Relaxed structures from a DFT study of interstitial H at the coherent twin boundary on (111) in Ir (Fm-3m)

They can include metastable forms and reference structures, such as a clean host or a free molecule. Learned potentials proposed many of the starting structures, and made any amorphous part.

A guest at one site (HIr192), relaxed in r2SCAN:
193
Lattice="8.1569 -4.7094 0 0 9.4187 0 0 0 35.5277" pbc="T T T"
H 1.36 0.785 1.136
Ir 8.124 -3.121 2.244
Ir 4.087 -0.79 2.222
Ir 6.799 -0.781 2.218
Ir 2.752 1.588 2.244
Ir 5.441 1.567 2.218
Ir 8.153 1.568 2.218
Ir 1.36 3.934 2.222
Ir 4.078 3.928 2.218
Ir 6.789 3.919 2.222
Ir 2.723 6.278 2.218
Ir 5.435 6.276 2.218
Ir 1.36 8.596 2.244
Ir 2.721 -1.571 4.447
Ir 5.438 -1.57 4.446
Ir 4.08 0.783 4.447
Ir 6.798 0.785 4.446
Ir 0.001 3.141 4.447
Ir 2.719 3.141 4.447
Ir 5.439 3.139 4.446
Ir 8.155 3.139 4.447
Ir 1.36 5.494 4.446
Ir 4.079 5.494 4.446
Ir 6.796 5.492 4.447
Ir 1.36 0.785 4.457
Ir 4.079 -2.356 6.654
Ir 6.797 -2.355 6.655
Ir 2.721 -0.001 6.656
Ir 5.439 0 6.654
Ir 1.36 2.356 6.656
Ir 4.08 2.355 6.655
Ir 6.798 2.354 6.654
Ir 0 4.709 6.654
Ir 2.72 4.709 6.654
Ir 5.438 4.709 6.654
Ir 8.156 4.708 6.656
Ir 1.36 7.063 6.655
Ir 5.439 -3.14 8.884
Ir 1.36 -0.785 8.883
Ir 4.079 -0.786 8.883
Ir 6.798 -0.785 8.884
Ir 0 1.569 8.883
Ir 2.719 1.569 8.883
Ir 5.438 1.569 8.884
Ir 1.36 3.925 8.883
Ir 4.078 3.924 8.884
Ir 6.797 3.924 8.883
Ir 0 6.28 8.884
Ir 2.719 6.28 8.884
Ir 4.079 -2.355 11.111
Ir 6.798 -2.355 11.112
Ir 0 0 11.112
Ir 2.719 0 11.112
Ir 5.438 -0.001 11.111
Ir 1.36 2.354 11.112
Ir 4.078 2.354 11.112
Ir 6.797 2.354 11.111
Ir 0 4.709 11.111
Ir 2.719 4.709 11.111
Ir 5.438 4.709 11.111
Ir 1.36 7.064 11.112
Ir 6.798 -3.925 13.319
Ir 2.719 -1.57 13.319
Ir 5.438 -1.57 13.319
Ir 1.36 0.785 13.319
Ir 4.079 0.785 13.319
Ir 6.798 0.785 13.32
Ir 0 3.139 13.319
Ir 2.719 3.139 13.319
Ir 5.438 3.139 13.319
Ir 1.36 5.494 13.319
Ir 4.079 5.494 13.32
Ir 0 7.849 13.319
Ir 5.438 -3.14 15.542
Ir 1.36 -0.785 15.542
Ir 4.079 -0.785 15.542
Ir 6.798 -0.785 15.542
Ir 0 1.569 15.542
Ir 2.719 1.569 15.542
Ir 5.438 1.569 15.542
Ir 1.36 3.924 15.542
Ir 4.079 3.924 15.542
Ir 6.798 3.924 15.542
Ir 0 6.279 15.542
Ir 2.719 6.279 15.542
Ir 4.079 -2.355 17.761
Ir 6.798 -2.355 17.761
Ir 0 0 17.761
Ir 2.719 0 17.761
Ir 5.438 0 17.761
Ir 1.36 2.354 17.761
Ir 4.079 2.354 17.761
Ir 6.798 2.354 17.761
Ir 0 4.709 17.761
Ir 2.719 4.709 17.761
Ir 5.438 4.709 17.761
Ir 1.36 7.064 17.761
Ir 6.798 -3.925 19.98
Ir 2.719 -1.57 19.98
Ir 5.438 -1.57 19.98
Ir 1.36 0.785 19.98
Ir 4.079 0.785 19.98
Ir 6.798 0.785 19.98
Ir 0 3.139 19.98
Ir 2.719 3.139 19.98
Ir 5.438 3.139 19.98
Ir 1.36 5.494 19.98
Ir 4.079 5.494 19.98
Ir 0 7.849 19.98
Ir 5.438 -3.14 22.202
Ir 1.36 -0.785 22.202
Ir 4.079 -0.785 22.202
Ir 6.798 -0.785 22.202
Ir 0 1.569 22.202
Ir 2.719 1.569 22.202
Ir 5.438 1.569 22.202
Ir 1.36 3.924 22.202
Ir 4.079 3.924 22.202
Ir 6.798 3.924 22.202
Ir 0 6.279 22.202
Ir 2.719 6.279 22.202
Ir 4.079 -2.355 24.41
Ir 6.798 -2.355 24.41
Ir 0 0 24.41
Ir 2.719 0 24.41
Ir 5.438 0 24.41
Ir 1.36 2.354 24.41
Ir 4.079 2.354 24.41
Ir 6.798 2.354 24.41
Ir 0 4.709 24.41
Ir 2.719 4.709 24.41
Ir 5.438 4.709 24.41
Ir 1.36 7.064 24.41
Ir 6.798 -3.925 26.639
Ir 2.719 -1.57 26.639
Ir 5.438 -1.57 26.639
Ir 1.36 0.785 26.639
Ir 4.079 0.785 26.639
Ir 6.798 0.785 26.639
Ir 0 3.139 26.639
Ir 2.719 3.139 26.639
Ir 5.439 3.139 26.639
Ir 1.36 5.494 26.639
Ir 4.079 5.494 26.639
Ir 0 7.848 26.639
Ir 4.078 -2.355 28.867
Ir 6.797 -2.355 28.867
Ir 0.001 0 28.867
Ir 2.719 0 28.867
Ir 5.438 0 28.867
Ir 1.36 2.354 28.867
Ir 4.079 2.354 28.867
Ir 6.798 2.354 28.867
Ir 0 4.708 28.867
Ir 2.719 4.708 28.867
Ir 5.439 4.709 28.867
Ir 1.36 7.063 28.867
Ir 5.438 -3.14 31.076
Ir 4.079 -0.786 31.074
Ir 6.798 -0.785 31.076
Ir -0.001 1.57 31.074
Ir 2.72 1.57 31.074
Ir 5.439 1.569 31.076
Ir 1.36 3.925 31.074
Ir 4.079 3.925 31.076
Ir 6.797 3.924 31.074
Ir 0 6.279 31.076
Ir 2.72 6.279 31.076
Ir 1.36 8.632 31.074
Ir 6.796 -3.924 33.297
Ir 5.439 -1.57 33.298
Ir 8.155 -1.569 33.297
Ir 1.36 0.785 33.288
Ir 4.08 0.786 33.297
Ir 6.798 0.785 33.298
Ir 2.721 3.14 33.297
Ir 5.438 3.139 33.298
Ir 1.36 5.494 33.298
Ir 4.079 5.494 33.298
Ir 0.001 7.847 33.297
Ir 2.719 7.847 33.297
Ir 6.79 -2.35 35.518
Ir 2.75 -0.018 35.496
Ir 5.441 0.002 35.523
Ir 8.154 0.001 35.523
Ir 1.36 2.389 35.496
Ir 4.087 2.359 35.518
Ir 6.799 2.351 35.523
Ir 2.723 4.71 35.523
Ir 5.436 4.711 35.523
Ir 8.127 4.692 35.496
Ir 1.36 7.055 35.518
Ir 4.078 7.06 35.523

A guest at one site (HIr192), relaxed in r2SCAN:
193
Lattice="8.1569 -4.7094 0 0 9.4187 0 0 0 35.5277" pbc="T T T"
Ir 4.078 -2.354 -0.002
Ir 6.797 -2.354 -0.002
Ir 0 0 -0.002
Ir 2.719 0 -0.002
Ir 5.438 0 -0.002
Ir 1.36 2.355 -0.002
Ir 4.078 2.355 -0.002
Ir 6.797 2.355 -0.002
Ir 0 4.71 -0.002
Ir 2.719 4.71 -0.002
Ir 5.438 4.71 -0.002
Ir 1.36 7.064 -0.002
Ir 5.438 -3.139 2.217
Ir 1.359 -0.785 2.217
Ir 4.078 -0.785 2.217
Ir 6.797 -0.785 2.217
Ir 0 1.57 2.217
Ir 2.719 1.57 2.217
Ir 5.438 1.57 2.217
Ir 1.359 3.925 2.217
Ir 4.078 3.925 2.217
Ir 6.797 3.925 2.217
Ir 0 6.279 2.217
Ir 2.719 6.279 2.217
Ir 6.797 -3.924 4.439
Ir 2.719 -1.57 4.438
Ir 5.438 -1.57 4.439
Ir 1.36 0.785 4.439
Ir 4.078 0.785 4.439
Ir 6.797 0.785 4.439
Ir 0 3.14 4.438
Ir 2.719 3.14 4.439
Ir 5.438 3.14 4.438
Ir 1.359 5.494 4.439
Ir 4.078 5.494 4.439
Ir 0 7.849 4.439
Ir 4.078 -2.354 6.646
Ir 6.797 -2.354 6.646
Ir 0 0 6.646
Ir 2.719 0 6.646
Ir 5.438 0 6.646
Ir 1.359 2.355 6.646
Ir 4.078 2.355 6.646
Ir 6.797 2.355 6.646
Ir 0 4.71 6.646
Ir 2.719 4.71 6.646
Ir 5.438 4.71 6.646
Ir 1.359 7.064 6.646
Ir 5.438 -3.139 8.873
Ir 1.359 -0.785 8.874
Ir 4.078 -0.785 8.874
Ir 6.797 -0.785 8.874
Ir 0 1.57 8.874
Ir 2.719 1.57 8.874
Ir 5.438 1.57 8.874
Ir 1.359 3.925 8.874
Ir 4.079 3.925 8.874
Ir 6.797 3.925 8.874
Ir 0 6.279 8.873
Ir 2.719 6.28 8.874
Ir 4.078 -2.354 11.102
Ir 6.797 -2.355 11.102
Ir 0 0 11.102
Ir 2.719 0.001 11.101
Ir 5.438 0 11.102
Ir 1.36 2.355 11.101
Ir 4.078 2.355 11.101
Ir 6.797 2.355 11.102
Ir 0 4.71 11.102
Ir 2.719 4.71 11.102
Ir 5.438 4.71 11.102
Ir 1.359 7.064 11.102
Ir 6.797 -3.924 13.309
Ir 2.719 -1.567 13.308
Ir 5.438 -1.57 13.309
Ir 1.36 0.785 13.309
Ir 4.078 0.785 13.309
Ir 6.797 0.785 13.309
Ir 0.002 3.139 13.308
Ir 2.719 3.14 13.309
Ir 5.436 3.139 13.308
Ir 1.36 5.495 13.309
Ir 4.078 5.495 13.309
Ir 0 7.849 13.309
Ir 5.438 -3.139 15.532
Ir 8.156 -3.139 15.531
Ir 4.079 -0.786 15.531
Ir 6.799 -0.785 15.531
Ir 2.719 1.57 15.532
Ir 5.439 1.57 15.531
Ir 1.359 3.926 15.531
Ir 4.079 3.926 15.531
Ir 6.796 3.924 15.531
Ir 0 6.279 15.532
Ir 2.719 6.281 15.531
Ir 1.359 8.633 15.531
Ir 2.719 -0.001 17.747
Ir 5.445 -0.004 17.741
Ir 1.358 2.356 17.747
Ir 4.08 2.356 17.747
Ir 2.719 4.718 17.741
Ir 8.15 4.706 17.741
Ir 4.078 -2.353 17.752
Ir 6.798 -2.355 17.752
Ir 6.796 2.354 17.752
Ir 0.001 4.709 17.752
Ir 5.437 4.709 17.752
Ir 1.359 7.066 17.752
Ir 1.276 0.737 19.946
Ir 4.162 0.737 19.946
Ir 2.719 3.236 19.946
Ir 5.442 -1.582 19.978
Ir 8.153 -1.568 19.979
Ir 6.81 0.788 19.978
Ir 5.441 3.142 19.979
Ir 8.153 3.127 19.978
Ir 1.35 5.504 19.978
Ir 4.088 5.504 19.978
Ir 6.784 5.497 19.978
Ir 2.719 7.845 19.979
H 2.719 1.57 20.537
Ir 5.438 -3.139 22.208
Ir 8.152 -3.139 22.21
Ir 4.08 -0.789 22.21
Ir 6.799 -0.785 22.207
Ir 5.443 1.571 22.21
Ir 1.356 3.929 22.21
Ir 4.081 3.929 22.21
Ir 6.796 3.924 22.207
Ir 0 6.279 22.208
Ir 2.719 6.281 22.207
Ir 1.358 8.629 22.21
Ir 2.719 1.57 22.309
Ir 4.08 -2.355 24.419
Ir 6.796 -2.355 24.419
Ir 2.719 -0.012 24.432
Ir 5.44 -0.001 24.418
Ir 1.349 2.361 24.432
Ir 4.089 2.361 24.432
Ir 6.799 2.354 24.419
Ir 0 4.711 24.419
Ir 2.719 4.712 24.418
Ir 5.438 4.711 24.419
Ir 8.155 4.708 24.418
Ir 1.358 7.063 24.419
Ir 6.797 -3.924 26.648
Ir 5.438 -1.57 26.648
Ir 6.798 0.785 26.648
Ir 1.359 5.495 26.648
Ir 4.079 5.495 26.648
Ir 0 7.849 26.648
Ir 8.155 -1.568 26.65
Ir 1.359 0.785 26.651
Ir 4.079 0.785 26.651
Ir 2.719 3.141 26.651
Ir 5.44 3.141 26.65
Ir 2.719 7.847 26.65
Ir 4.079 -2.355 28.878
Ir 6.797 -2.355 28.878
Ir 0 0 28.877
Ir 2.719 0 28.878
Ir 5.438 0 28.877
Ir 1.359 2.355 28.878
Ir 4.079 2.355 28.878
Ir 6.798 2.354 28.878
Ir 0 4.71 28.878
Ir 2.719 4.71 28.877
Ir 5.438 4.71 28.878
Ir 1.359 7.064 28.878
Ir 5.438 -3.139 31.086
Ir 1.359 -0.785 31.085
Ir 4.079 -0.785 31.085
Ir 6.797 -0.785 31.085
Ir 0 1.57 31.085
Ir 2.719 1.57 31.085
Ir 5.438 1.57 31.085
Ir 1.359 3.925 31.085
Ir 4.079 3.925 31.085
Ir 6.797 3.925 31.085
Ir 0 6.279 31.086
Ir 2.719 6.279 31.085
Ir 6.797 -3.924 33.307
Ir 2.719 -1.569 33.307
Ir 5.438 -1.57 33.307
Ir 1.359 0.785 33.307
Ir 4.078 0.785 33.307
Ir 6.797 0.785 33.307
Ir 0 3.14 33.307
Ir 2.719 3.14 33.307
Ir 5.438 3.14 33.307
Ir 1.359 5.495 33.307
Ir 4.078 5.495 33.307
Ir 0 7.849 33.307
